Relaxed structures from a DFT study of an ordered monolayer of the carboxylic acid C19H38O2 (R-COOH → RCOO* + ½ H2, R = octadecyl) on bare Au(111)

They can include metastable forms, forms that only their symmetry keeps from distorting, and reference structures, such as a clean host or a free molecule. Many lattices were held, and may come from another functional. Learned potentials proposed many of the starting structures, and made any amorphous part.

A slab (20 Au, 38 C, 74 H and 4 O atoms), relaxed in rev-vdW-DF2 with the first 10 atoms held:
136
Lattice="-1.4497 7.5328 0 -4.3491 -2.5109 0 0 0 54" pbc="T T F"
Au -4.349 -0.837 1
Au -1.45 -0.837 1
Au -2.899 1.674 1
Au -4.349 4.185 1
Au -1.45 4.185 1
Au -2.899 -1.674 3.367
Au -4.349 0.837 3.367
Au -1.45 0.837 3.367
Au -2.899 3.348 3.367
Au -1.45 5.859 3.367
Au -4.298 2.438 5.746
Au -5.784 4.992 5.742
Au -2.851 4.982 5.715
Au -2.868 -0.059 5.8
Au -1.416 2.481 5.775
Au -4.297 -0.947 8.148
Au -2.852 1.605 8.133
Au -4.284 4.111 8.054
Au -1.389 4.126 8.134
Au -2.829 6.583 8.117
O -4.629 -0.938 10.339
O -2.576 1.658 10.311
O -2.841 6.292 10.329
O -1.472 4.456 10.37
C -1.432 1.636 10.872
C -2.183 5.365 10.905
C -1.47 1.669 12.393
C -2.24 5.376 12.424
H -4.456 0.814 12.587
H -5.277 4.584 12.577
H -1.572 0.619 12.723
H -2.408 2.168 12.686
H -3.171 5.883 12.724
H -3.702 -0.753 12.822
H -4.46 3.03 12.795
H -2.282 4.337 12.786
C -4.615 -0.175 13.05
C -5.383 3.586 13.04
C -4.814 -0.046 14.559
C -1.205 6.229 14.555
H -3.49 1.642 14.843
H -1.403 3.023 14.753
H -4.236 5.413 14.828
H -2.144 6.78 14.758
H -0.629 1.464 15.001
H -1.353 5.225 14.995
H -3.467 3.854 15.132
H -2.733 0.08 15.154
C -3.672 0.65 15.296
C -4.408 4.42 15.28
C -3.95 0.814 16.79
C -4.68 4.58 16.776
H -4.176 -2.39 16.909
H -4.895 1.378 16.918
H -2.639 2.507 17.098
H -3.37 6.274 17.086
H -4.136 -0.178 17.242
H -4.863 3.587 17.226
H -2.623 4.717 17.44
H -1.894 0.95 17.457
C -3.566 5.288 17.545
C -2.838 1.522 17.559
C -3.161 1.708 19.041
C -3.888 5.47 19.029
H -3.382 -1.491 19.126
H -4.104 2.282 19.137
H -1.128 -0.372 19.355
H -1.848 3.396 19.366
H -3.368 0.723 19.5
H -4.092 4.484 19.486
H -1.119 1.836 19.746
H -1.846 5.602 19.735
C -2.06 2.415 19.829
C -2.788 6.178 19.818
C -2.405 2.61 21.305
C -3.134 6.372 21.294
H -2.626 -0.582 21.374
H -3.345 3.191 21.385
H -0.37 0.524 21.634
H -1.087 4.293 21.641
H -2.623 1.629 21.766
H -3.351 5.39 21.754
H -4.719 0.22 22.031
H -5.45 3.984 22.024
C -1.309 3.314 22.104
C -2.041 7.077 22.095
C -0.952 -0.258 23.567
H -1.891 0.326 23.637
C -1.668 3.513 23.576
H -2.607 4.097 23.646
H -3.977 -1.093 23.913
H -4.693 2.678 23.921
H -1.895 2.533 24.036
H -2.628 6.294 24.027
H -3.99 1.112 24.325
H -4.724 4.875 24.319
C -4.211 -2.069 24.377
C -4.926 1.701 24.385
C -0.237 0.649 25.844
H -1.172 1.24 25.901
C -0.952 4.418 25.852
H -1.888 5.007 25.908
H -3.257 -0.191 26.201
H -3.974 3.579 26.21
H -1.189 3.441 26.312
H -1.925 7.206 26.306
H -3.282 2.011 26.624
H -4.016 5.773 26.614
C -3.5 -1.166 26.663
C -4.216 2.604 26.672
C -3.887 -0.955 28.127
C -4.607 2.814 28.134
H -0.47 2.153 28.173
H -1.19 5.923 28.179
H -2.539 0.699 28.491
H -3.262 4.468 28.503
H -4.137 -1.93 28.584
H -4.86 1.839 28.591
H -1.88 -0.876 28.93
H -2.601 2.894 28.942
C -2.805 -0.268 28.958
C -3.527 3.5 28.969
C -3.216 -0.033 30.413
H -4.14 0.574 30.428
C -3.941 3.733 30.422
H -4.866 4.338 30.437
H -1.836 1.614 30.779
H -2.565 5.382 30.793
H -3.483 -0.997 30.88
H -4.207 2.769 30.889
C -2.133 0.659 31.239
H -1.228 0.034 31.31
H -1.956 3.804 31.327
C -2.862 4.427 31.252
H -2.474 0.87 32.265
H -3.207 4.638 32.277

A slab (20 Au, 38 C, 74 H and 4 O atoms), relaxed in rev-vdW-DF2 with the first 10 atoms held:
136
Lattice="-1.4497 7.5328 0 -4.3491 -2.5109 0 0 0 54" pbc="T T F"
Au -4.349 -0.837 1
Au -1.45 -0.837 1
Au -2.899 1.674 1
Au -4.349 4.185 1
Au -1.45 4.185 1
Au -2.899 -1.674 3.367
Au -4.349 0.837 3.367
Au -1.45 0.837 3.367
Au -2.899 3.348 3.367
Au -1.45 5.859 3.367
Au -2.833 -0.017 5.715
Au -5.747 4.96 5.729
Au -4.289 2.471 5.774
Au -1.409 2.512 5.752
Au -2.87 4.989 5.805
Au -4.218 -0.887 8.039
Au -2.739 1.63 8.137
Au -1.306 4.11 8.146
Au -2.769 6.686 8.114
Au -4.229 4.141 8.159
O -1.785 -0.793 10.295
O -4.565 3.872 10.325
O -1.337 4.379 10.331
O -2.806 1.248 10.381
C -2.594 0.062 10.794
C -5.155 2.886 10.878
H -3.487 -1.537 11.846
H -4.45 -0.031 11.817
C -3.435 -0.442 11.959
C -5.175 2.949 12.397
H -4.148 2.677 12.708
H -5.301 4.009 12.674
H -1.734 3.538 12.831
H -2.868 4.886 12.814
C -1.85 4.596 13.127
C -2.917 -0.092 13.358
H -1.865 -0.417 13.465
H -2.925 1.004 13.507
H -3.753 -1.875 14.229
H -0.492 2.023 14.257
C -3.785 -0.782 14.41
C -1.668 4.758 14.639
H -4.976 1.979 14.903
H -1.77 5.831 14.902
H -2.536 2.873 15.27
H -3.668 4.232 15.304
C -2.62 3.949 15.52
C -3.397 -0.518 15.862
H -2.337 -0.791 16.024
H -3.47 0.566 16.079
H -4.205 -2.381 16.596
H -0.994 1.479 16.651
C -4.284 -1.3 16.831
C -2.323 4.153 17.008
H -1.266 3.886 17.204
H -2.406 5.232 17.249
H -3.143 2.278 17.716
H -4.28 3.629 17.779
C -3.222 3.358 17.955
C -3.953 -1.085 18.305
H -2.893 -1.346 18.49
H -4.048 -0.009 18.551
H -1.861 7.069 18.981
H -1.559 0.877 19.053
C -0.5 0.611 19.237
C -2.875 3.573 19.43
H -1.814 3.309 19.599
H -2.958 4.652 19.671
H -3.672 1.694 20.148
H -4.818 3.036 20.223
C -3.756 2.772 20.39
C -0.178 0.805 20.717
H -3.468 -1.97 20.902
H -4.618 -0.632 20.973
H -2.438 6.446 21.388
H -2.134 0.257 21.465
C -1.075 -0.012 21.646
C -3.405 2.983 21.863
H -2.343 2.718 22.031
H -3.488 4.061 22.11
H -4.201 1.099 22.57
H -1 4.95 22.649
C -4.286 2.176 22.818
C -0.746 0.181 23.125
H -5.486 4.936 23.305
H -0.833 1.257 23.38
H -3.006 5.826 23.806
H -2.699 -0.361 23.887
C -1.639 -0.631 24.061
C -3.938 2.381 24.292
H -2.877 2.115 24.46
H -4.021 3.458 24.542
H -4.735 0.496 24.996
H -1.534 4.347 25.075
C -4.821 1.573 25.244
C -1.3 -0.435 25.538
H -1.689 6.831 25.71
H -1.384 0.641 25.792
H -3.551 5.211 26.229
H -3.247 -0.98 26.31
C -2.186 -1.246 26.482
C -4.472 1.779 26.718
H -3.41 1.515 26.885
H -4.556 2.856 26.965
H -0.915 2.406 27.432
H -2.065 3.746 27.509
C -1.002 3.484 27.675
C -1.841 -1.045 27.957
H -2.229 6.226 28.125
H -1.929 0.031 28.208
H -3.785 -1.599 28.73
H -4.08 4.599 28.657
C -4.172 5.675 28.904
C -4.994 1.19 29.146
H -3.929 0.937 29.305
H -5.086 2.268 29.387
H -1.412 1.815 29.882
H -2.574 3.144 29.963
C -1.506 2.894 30.118
C -3.833 5.885 30.38
H -2.483 -0.572 30.627
H -2.769 5.633 30.554
H -4.323 -2.232 31.129
H -4.591 3.992 31.091
C -4.711 5.067 31.327
C -1.133 3.124 31.583
H -4.408 0.391 31.72
H -1.251 4.198 31.822
H -1.825 1.209 32.368
H -3.035 2.508 32.46
C -1.96 2.287 32.559
C -4.396 5.308 32.802
H -3.345 5.061 33.03
H -3.104 -1.167 33.074
H -5.034 4.696 33.46
H -1.671 2.479 33.604

A slab (20 Au, 38 C, 74 H and 4 O atoms), relaxed in rev-vdW-DF2 with the first 10 atoms held:
136
Lattice="-1.4497 7.5328 0 -4.3491 -2.5109 0 0 0 54" pbc="T T F"
Au -4.349 -0.837 1
Au -1.45 -0.837 1
Au -2.899 1.674 1
Au -4.349 4.185 1
Au -1.45 4.185 1
Au -2.899 -1.674 3.367
Au -4.349 0.837 3.367
Au -1.45 0.837 3.367
Au -2.899 3.348 3.367
Au -1.45 5.859 3.367
Au -1.414 2.427 5.745
Au -4.317 2.472 5.717
Au -2.9 4.985 5.744
Au -2.886 -0.046 5.768
Au -5.783 4.958 5.805
Au -1.442 4.08 8.044
Au -2.923 1.569 8.103
Au -2.914 6.538 8.142
Au -4.364 -0.943 8.155
Au -4.373 4.039 8.151
O -3.975 -0.808 10.325
O -1.678 -0.84 10.332
O -2.761 1.986 10.288
O -4.031 3.882 10.393
C -3.107 3.105 10.8
C -2.825 -0.799 10.877
H -2.108 4.655 11.849
H -1.285 3.068 11.866
C -2.26 3.569 11.977
C -2.873 -0.779 12.397
H -3.142 -1.812 12.687
H -3.736 -0.154 12.684
H -1.371 0.71 12.843
H -2.205 6.592 12.84
C -1.621 -0.324 13.14
C -2.833 3.279 13.369
H -3.075 2.204 13.463
H -3.78 3.829 13.518
H -0.873 3.112 14.245
H -1.542 4.743 14.295
C -1.808 3.677 14.432
C -1.861 -0.422 14.649
H -2.743 0.196 14.914
H -3.598 6.07 14.897
H -0.414 1.042 15.341
H -5.596 4.407 15.287
C -0.691 -0.011 15.541
C -2.234 3.447 15.879
H -2.52 2.388 16.023
H -3.141 4.042 16.104
H -4.565 0.709 16.616
H -5.177 2.363 16.693
C -1.118 3.818 16.857
C -1.021 -0.187 17.026
H -2.768 6.295 17.207
H -1.915 0.422 17.271
H -4.79 4.598 17.742
H -3.938 -1.274 17.814
C -4.235 -2.327 17.98
C -1.473 3.616 18.328
H -1.769 2.563 18.498
H -2.364 4.225 18.578
H -3.786 0.861 19.018
H -4.377 2.525 19.088
C -4.676 1.474 19.269
C -0.255 -0.018 19.451
H -2.007 6.461 19.611
H -1.152 0.589 19.69
H -4.035 4.75 20.188
H -3.175 -1.119 20.262
C -4.929 5.362 20.422
C -5.015 1.29 20.746
H -0.962 2.749 20.929
H -1.557 4.411 20.995
H -2.978 1.055 21.437
H -3.574 2.717 21.504
C -3.869 1.665 21.685
C -5.305 5.159 21.891
H -0.402 0.747 22.127
H -5.608 4.106 22.051
H -3.287 4.901 22.628
H -2.422 -0.966 22.697
C -4.179 5.516 22.861
C -4.217 1.479 23.16
H -4.519 0.428 23.337
H -5.107 2.093 23.405
H -2.186 1.232 23.867
H -2.777 2.896 23.941
C -3.078 1.844 24.111
C -4.555 5.321 24.33
H -4.861 4.27 24.496
H -3.998 -1.597 24.564
H -1.672 -0.8 25.129
H -2.533 5.068 25.061
C -3.426 5.682 25.296
C -3.44 1.648 25.582
H -3.744 0.596 25.748
H -4.332 2.26 25.823
H -1.418 1.39 26.308
H -2.001 3.057 26.382
C -2.309 2.006 26.545
C -3.8 5.488 26.765
H -4.11 4.438 26.931
H -3.24 -1.427 27
H -1.782 5.223 27.503
H -2.36 6.892 27.571
C -2.672 5.842 27.734
C -2.685 1.806 28.013
H -2.998 0.756 28.172
H -3.574 2.425 28.249
H -0.672 1.525 28.756
H -1.236 3.198 28.821
C -1.557 2.151 28.985
C -3.057 5.645 29.2
H -2.496 -1.267 29.43
H -3.376 4.596 29.356
H -1.051 5.358 29.959
H -1.614 7.031 30.031
C -1.937 5.984 30.184
C -1.945 1.962 30.451
H -2.271 0.916 30.613
H -2.829 2.591 30.678
H -4.298 -0.858 31.216
H -4.829 0.824 31.248
C -0.821 2.299 31.43
C -2.34 5.781 31.645
H -2.689 4.741 31.781
H -3.213 6.423 31.872
H -4.694 2.909 32.45
H -5.212 4.608 32.537
C -1.212 6.078 32.632
C -1.233 2.142 32.894
H -1.561 1.11 33.105
H -2.071 2.813 33.144
H -4.751 -0.135 33.579
H -1.534 5.924 33.674

A slab (12 Au, 19 C, 37 H and 2 O atoms), relaxed in rev-vdW-DF2 with the first 6 atoms held:
70
Lattice="0 5.0219 0 -4.3491 -2.5109 0 0 0 54" pbc="T T F"
Au -1.45 -0.837 1
Au -2.899 1.674 1
Au 0 1.674 1
Au -2.899 -1.674 3.367
Au -1.45 0.837 3.367
Au 0 3.348 3.367
Au -1.485 2.532 5.736
Au -2.901 0.021 5.772
Au -0.033 -0.016 5.767
Au -2.972 1.717 8.129
Au -0.066 1.703 8.074
Au -1.529 -0.809 8.181
O -2.718 1.871 10.322
O -1.567 3.852 10.412
C -2.067 2.793 10.913
H -2.916 0.724 12.445
H -0.789 2.131 12.447
C -1.808 2.563 12.4
H -1.749 3.543 12.902
C -2.804 1.623 13.076
H -3.802 2.101 13.103
H -1.379 0.734 14.435
H -3.528 -0.608 14.507
C -2.373 1.22 14.486
H -2.235 2.12 15.117
C -3.362 0.271 15.162
H -4.348 0.77 15.251
H -1.928 -0.718 16.445
H -4.089 -2.025 16.539
C -2.909 -0.211 16.54
C -3.903 -1.161 17.208
H -2.733 0.662 17.199
H -0.532 1.859 17.318
H -2.463 2.836 18.456
C -3.438 -1.672 18.572
H -0.276 4.052 18.566
H -3.244 -0.811 19.242
C -0.081 4.91 19.239
H -1.057 0.401 19.36
H -2.985 1.366 20.476
C -3.959 1.879 20.598
H -0.803 2.585 20.584
H -3.763 2.735 21.273
C -0.603 3.437 21.262
H -1.575 3.953 21.39
H -3.505 -0.118 22.487
H -1.321 1.103 22.599
C -0.128 2.908 22.615
H -4.276 1.249 23.294
C -1.12 1.954 23.278
H -2.092 2.469 23.41
H -4.019 -1.603 24.499
H -1.832 -0.386 24.619
C -0.642 1.423 24.63
C -1.633 0.469 25.295
H -0.44 2.274 25.309
H -2.606 0.983 25.422
H -0.183 4.454 26.523
C -1.155 -0.052 26.65
H -2.338 3.156 26.664
C -2.144 -1 27.326
H -0.953 0.805 27.32
H -3.12 -0.488 27.442
H -0.699 3.006 28.573
H -2.87 1.699 28.734
C -1.671 3.521 28.692
H -1.475 -0.633 29.349
C -2.671 2.583 29.363
H -3.636 -1.934 29.531
H -2.305 2.225 30.338

A slab (12 Au, 19 C, 37 H and 2 O atoms), relaxed in rev-vdW-DF2 with the first 6 atoms held:
70
Lattice="0 5.0219 0 -4.3491 -2.5109 0 0 0 54" pbc="T T F"
Au -1.45 -0.837 1
Au -2.899 1.674 1
Au 0 1.674 1
Au -2.899 -1.674 3.367
Au -1.45 0.837 3.367
Au 0 3.348 3.367
Au -1.481 2.527 5.734
Au -2.897 0.029 5.768
Au -0.017 5.007 5.77
Au -1.522 -0.808 8.131
Au -0.055 1.704 8.073
Au -2.961 1.715 8.177
O -1.497 3.92 10.32
O -2.632 1.928 10.409
C -1.965 2.887 10.909
H -0.684 0.905 12.29
C -1.659 2.833 12.402
H -0.788 3.486 12.567
H -2.323 0.837 12.934
H -2.512 3.304 12.928
C -1.393 1.433 12.955
H -4.252 -0.38 14.353
C -0.826 1.518 14.374
H -4.176 2.11 14.351
C -0.505 0.17 15.015
H -1.533 2.073 15.024
H -1.429 -0.436 15.096
H -3.284 -1.598 16.301
C -4.207 -2.205 16.394
H -3.216 0.893 16.366
C -3.865 1.479 17.046
H -0.527 0.882 17.062
H -0.441 3.392 17.166
H -2.247 2.219 18.278
H -2.196 -0.307 18.365
C -3.173 1.623 18.401
C -2.83 0.286 19.053
H -3.817 2.211 19.084
H -3.758 -0.306 19.188
H -1.192 1.018 20.263
C -2.12 0.428 20.399
H -1.143 3.52 20.36
C -1.776 -0.91 21.05
H -2.753 1.02 21.088
H -2.703 -1.502 21.186
H -0.137 4.846 22.258
H -0.087 2.323 22.36
C -1.064 4.255 22.395
C -0.719 2.918 23.048
H -1.697 -0.174 23.083
H -1.647 2.328 23.186
H -3.429 1.144 24.254
H -3.378 -1.376 24.381
C -0.009 3.067 24.393
C -4.017 -0.776 25.058
H -0.642 3.665 25.077
H -0.596 1.145 25.194
H -2.388 -0.028 26.27
C -3.319 -0.614 26.408
H -2.334 2.48 26.429
H -3.957 -0.006 27.078
C -2.983 3.085 27.093
H -3.911 2.493 27.224
H -1.371 3.848 28.313
C -2.299 3.261 28.449
H -1.311 1.317 28.51
H -2.947 -1.151 29.105
C -1.973 1.937 29.137
H -2.889 1.352 29.324
H -1.471 2.095 30.104

A slab (12 Au, 19 C, 37 H and 2 O atoms), relaxed in rev-vdW-DF2 with the first 6 atoms held:
70
Lattice="0 5.0219 0 -4.3491 -2.5109 0 0 0 54" pbc="T T F"
Au -1.45 -0.837 1
Au -2.899 1.674 1
Au 0 1.674 1
Au -2.899 -1.674 3.367
Au -1.45 0.837 3.367
Au 0 3.348 3.367
Au -1.449 2.501 5.737
Au -4.329 -2.494 5.767
Au -2.932 0.009 5.769
Au -1.454 -0.818 8.071
Au -2.9 1.716 8.127
Au -0.008 1.714 8.18
O -2.639 1.574 10.32
O -0.349 1.571 10.411
C -1.515 1.455 10.909
H -1.446 -0.033 12.393
H -3.729 1.101 12.424
C -1.584 1.067 12.384
H -0.706 1.489 12.901
C -2.898 1.43 13.071
H -2.985 2.531 13.146
H -2.958 -0.304 14.359
C -3.037 0.798 14.455
H -0.848 3.385 14.47
H -2.192 1.103 15.104
C -0.008 3.661 15.138
H -0.075 4.76 15.263
H -0.146 1.884 16.366
C -0.202 2.983 16.494
H -2.364 3.091 16.488
H -3.712 0.738 17.165
C -1.526 3.346 17.166
H -1.576 -0.577 17.303
H -1.688 1.558 18.375
H -3.899 -2.25 18.502
C -1.737 2.656 18.513
H -0.9 2.909 19.192
C -3.061 3.021 19.183
H -3.109 -0.902 19.324
H -3.232 1.229 20.386
H -1.088 -0.058 20.517
C -3.277 2.328 20.528
C -0.25 0.186 21.199
H -2.438 2.574 21.208
H -0.293 1.283 21.344
H -0.424 3.412 22.396
H -2.629 -0.39 22.531
C -0.468 4.51 22.542
C -1.79 -0.144 23.212
H -3.979 2.243 23.223
H -1.834 0.953 23.357
H -1.965 3.083 24.41
C -2.006 -0.841 24.555
H -4.167 -0.719 24.554
H -1.165 -0.598 25.234
C -3.326 -0.471 25.23
H -3.369 0.627 25.371
H -3.49 2.761 26.435
C -3.532 -1.163 26.577
H -1.345 1.461 26.598
H -2.687 -0.917 27.248
C -0.497 1.718 27.262
H -0.544 2.817 27.394
H -0.652 -0.058 28.485
C -0.689 1.04 28.619
H -2.866 1.169 28.674
H -4.186 -1.218 29.276
C -1.998 1.431 29.302
H -2.04 2.518 29.481
H -2.121 0.925 30.273

A slab (28 Au, 38 C, 74 H and 4 O atoms), relaxed in rev-vdW-DF2 with the first 14 atoms held:
144
Lattice="-2.8994 10.0437 0 -4.3491 -2.5109 0 0 0 54" pbc="T T F"
Au -4.349 -0.837 1
Au -1.45 -0.837 1
Au -2.899 1.674 1
Au -4.349 4.185 1
Au -1.45 4.185 1
Au -5.799 6.696 1
Au -2.899 6.696 1
Au -2.899 -1.674 3.367
Au -4.349 0.837 3.367
Au -1.45 0.837 3.367
Au -5.799 3.348 3.367
Au -2.899 3.348 3.367
Au -4.349 5.859 3.367
Au -2.899 8.37 3.367
Au -4.35 2.524 5.709
Au -1.435 2.516 5.727
Au -2.904 5.054 5.746
Au -2.89 -0.007 5.774
Au -5.809 5.04 5.787
Au -7.231 7.532 5.797
Au -4.34 7.565 5.814
Au -4.342 -0.78 8.119
Au -2.923 1.741 8.108
Au -4.324 4.139 8.145
Au -1.439 4.202 8.147
Au -1.438 -0.777 8.192
Au -5.76 6.658 8.153
Au -2.876 6.651 8.187
O -4.685 -0.842 10.297
O -5.513 6.701 10.335
O -1.493 -0.304 10.417
O -3.222 6.606 10.41
C -1.06 0.799 10.883
C -4.382 6.683 10.926
H -4.962 0.611 12.182
H -2.587 1.479 12.153
C -1.528 1.182 12.288
C -4.466 6.753 12.444
H -3.081 8.398 12.478
H -5.435 7.221 12.678
H -4.523 5.712 12.818
H -1.551 0.275 12.915
C -0.739 2.322 12.931
C -3.328 7.528 13.111
H -4.067 -0.539 13.175
H -2.412 6.911 13.151
H -2.424 3.253 13.915
H -4.789 2.315 13.952
C -1.405 2.908 14.177
H -6.93 7.304 14.382
H -4.742 8.47 14.433
C -3.74 8.003 14.506
C -4.958 1.569 14.755
H -1.537 2.127 14.952
H -3.951 1.216 15.055
C -2.789 9.023 15.128
H -3.868 7.137 15.187
H -6.161 6.044 15.354
H -2.276 5.141 15.64
H -4.626 4.166 15.682
C -5.625 2.264 15.944
H -3.775 -1 16.092
H -1.477 0.025 16.148
C -3.363 9.683 16.381
C -4.803 3.432 16.494
H -3.799 3.067 16.79
H -1.454 4.039 16.752
C -3.957 -1.724 16.911
H -5.859 7.94 17.204
H -3.508 8.925 17.176
H -4.441 6.032 17.423
H -2.107 7.022 17.383
C -5.457 4.139 17.682
H -3.58 0.888 17.781
H -1.25 1.884 17.791
C -4.597 -0.995 18.09
C -4.626 5.299 18.234
H -5.64 3.404 18.491
H -3.627 4.927 18.533
C -3.763 0.174 18.608
H -2.764 -0.193 18.914
H -0.428 0.799 18.915
H -6.274 6.389 19.12
H -4.252 7.899 19.148
C -5.278 6.013 19.42
H -5.415 1.274 19.469
H -3.398 2.792 19.482
C -4.416 0.907 19.777
C -4.442 7.173 19.964
H -5.464 5.283 20.232
C -3.585 2.073 20.304
H -3.445 6.799 20.268
H -4.604 0.189 20.601
H -2.588 1.704 20.612
H -3.191 -1.771 20.837
H -1.168 -0.261 20.853
C -5.094 7.899 21.141
H -5.238 3.173 21.167
H -3.217 4.686 21.199
C -4.241 2.801 21.476
C -4.259 9.064 21.674
C -3.407 3.961 22.014
H -5.28 7.178 21.961
H -3.262 8.693 21.984
H -4.434 2.078 22.294
H -2.412 3.586 22.32
H -3.01 0.125 22.532
H -0.998 1.642 22.56
C -2.016 -0.247 22.844
H -5.061 5.054 22.885
H -3.041 6.566 22.924
C -4.063 4.681 23.191
C -1.186 0.919 23.379
H -2.208 -0.966 23.665
H -0.187 0.551 23.686
C -3.232 5.839 23.737
H -4.255 3.952 24.003
H -2.238 5.464 24.044
H -2.839 2.017 24.242
H -5.193 1.034 24.299
C -1.846 1.642 24.554
H -4.891 6.922 24.605
H -2.872 8.444 24.636
C -3.892 6.557 24.913
C -1.018 2.802 25.103
H -4.363 -0.075 25.393
H -2.04 0.916 25.366
C -3.067 7.724 25.454
H -4.078 5.832 25.73
H -6.424 4.844 25.775
H -2.67 3.859 26.008
H -5.003 2.9 26.07
H -4.14 -2.209 26.35
C -1.669 3.495 26.3
H -4.731 8.815 26.295
C -3.737 8.452 26.618
C -5.187 2.141 26.849
H -1.839 2.749 27.099
C -2.907 9.618 27.15
H -4.204 1.791 27.204
H -3.931 7.732 27.434
H -6.289 6.757 27.544
H -5.691 2.642 27.691
H -0.527 0.111 27.96

A slab (28 Au, 38 C, 74 H and 4 O atoms), relaxed in rev-vdW-DF2 with the first 14 atoms held:
144
Lattice="-7.2484 2.5109 0 -5.7987 -5.0219 0 0 0 54" pbc="T T F"
Au -8.698 -3.348 1
Au -5.799 -3.348 1
Au -10.148 -0.837 1
Au -7.248 -0.837 1
Au -4.349 -0.837 1
Au -1.45 -0.837 1
Au -5.799 1.674 1
Au -7.248 -4.185 3.367
Au -11.598 -1.674 3.367
Au -8.698 -1.674 3.367
Au -5.799 -1.674 3.367
Au -2.899 -1.674 3.367
Au -7.248 0.837 3.367
Au -4.349 0.837 3.367
Au -10.154 -2.547 5.727
Au -8.664 -0.053 5.748
Au -2.908 -0.045 5.73
Au -7.252 2.488 5.735
Au -7.224 -2.531 5.777
Au -4.358 -2.536 5.752
Au -5.808 -0.001 5.793
Au -8.709 -3.407 8.109
Au -5.834 -3.431 8.135
Au -10.105 -0.891 8.101
Au -4.338 -0.915 8.096
Au -1.467 -0.905 8.109
Au -5.79 1.665 8.149
Au -7.261 -0.881 8.226
O -4.545 -0.844 10.266
O -5.758 -3.662 10.36
O -11.511 -2.883 10.377
O -6.825 -0.708 10.457
C -12.183 -1.946 10.92
C -5.638 -0.674 10.907
H -3.282 -2.601 11.89
H -3.966 1.124 12.006
H -9.751 -1.643 12.215
C -11.914 -1.687 12.394
C -5.444 -0.388 12.394
H -3.286 -0.45 12.387
C -10.56 -0.973 12.556
H -6.284 0.244 12.724
C -4.083 0.255 12.677
H -5.483 -3.58 12.797
H -11.901 -2.646 12.938
H -5.55 -1.351 12.931
H -8.768 0.89 13.519
H -8.126 -2.908 13.605
H -8.164 -0.701 13.982
C -10.317 -0.542 14.003
H -1.718 0.528 14.075
C -3.872 0.692 14.124
C -8.93 0.057 14.231
C -8.277 -3.732 14.33
H -3.842 -2.321 14.305
H -4.639 1.432 14.417
H -10.45 -1.412 14.675
H -4.008 -0.169 14.807
H -6.438 -1.847 15.234
H -7.114 1.929 15.198
H -5.873 -3.449 15.714
C -8.026 -3.223 15.748
H -6.564 0.324 15.684
C -8.716 0.552 15.662
H -2.219 -1.184 15.9
C -7.313 1.105 15.911
C -6.618 -2.667 15.957
H -8.77 -2.444 15.999
H -8.91 -0.278 16.369
H -8.202 -4.046 16.469
H -11.277 -2.057 16.869
H -4.759 -0.804 16.883
C -7.098 1.612 17.338
H -4.223 -2.413 17.363
C -6.373 -2.157 17.376
H -4.949 1.354 17.353
C -11.485 -2.877 17.584
C -4.959 -1.622 17.601
H -7.109 -1.365 17.613
H -0.589 -0.109 17.565
H -6.573 -2.973 18.097
H -7.309 0.793 18.054
H -9.631 -1.03 18.529
H -3.098 0.227 18.539
H -9.109 -2.644 19.009
C -11.257 -2.373 19.009
H -2.574 -1.387 19.019
C -4.723 -1.117 19.023
H -4.741 -4.088 19.241
C -9.841 -1.848 19.245
C -3.306 -0.592 19.255
H -5.454 -0.32 19.256
H -4.932 -1.933 19.742
H -5.669 1.831 19.726
H -7.244 -3.765 20.203
H -7.976 -0.004 20.193
H -7.455 -1.621 20.664
C -9.604 -1.347 20.669
H -0.921 -0.36 20.671
C -3.07 -0.09 20.679
C -8.186 -0.826 20.904
H -10.334 -0.551 20.906
C -1.653 0.434 20.913
H -3.801 0.707 20.914
H -9.814 -2.166 21.385
H -3.28 -0.908 21.396
H -5.591 -2.748 21.877
H -6.325 1.016 21.868
H -5.067 -4.366 22.343
C -7.216 -4.098 22.341
H -5.801 -0.602 22.333
C -7.951 -0.333 22.332
C -5.801 -3.574 22.584
H -7.949 -3.305 22.583
C -6.535 0.19 22.575
H -8.683 0.46 22.572
H -8.162 -1.157 23.042
H -1.628 0.099 23.049
H -10.501 -2.969 23.545
H -3.969 -1.71 23.556
C -5.575 -3.084 24.015
H -10.669 -0.808 24.021
H -4.152 0.445 24.009
C -6.306 0.678 24.006
H -7.048 1.462 24.246
C -4.168 -2.54 24.262
H -6.317 -2.3 24.253
C -4.899 1.223 24.251
H -5.777 -3.911 24.723
H -6.507 -0.149 24.714
H -8.904 -1.874 25.203
H -2.374 -0.619 25.217
H -8.3 -3.451 25.748
C -10.479 -3.304 25.682
C -3.952 -2.047 25.694
H -9.022 0.315 25.766
C -9.092 -2.702 25.906
H -11.255 -2.555 25.924
C -2.565 -1.446 25.921
H -4.728 -1.298 25.934
H -4.115 -2.883 26.398
H -4.841 0.882 26.388
H -8.978 -2.305 26.927
H -2.454 -1.048 26.942
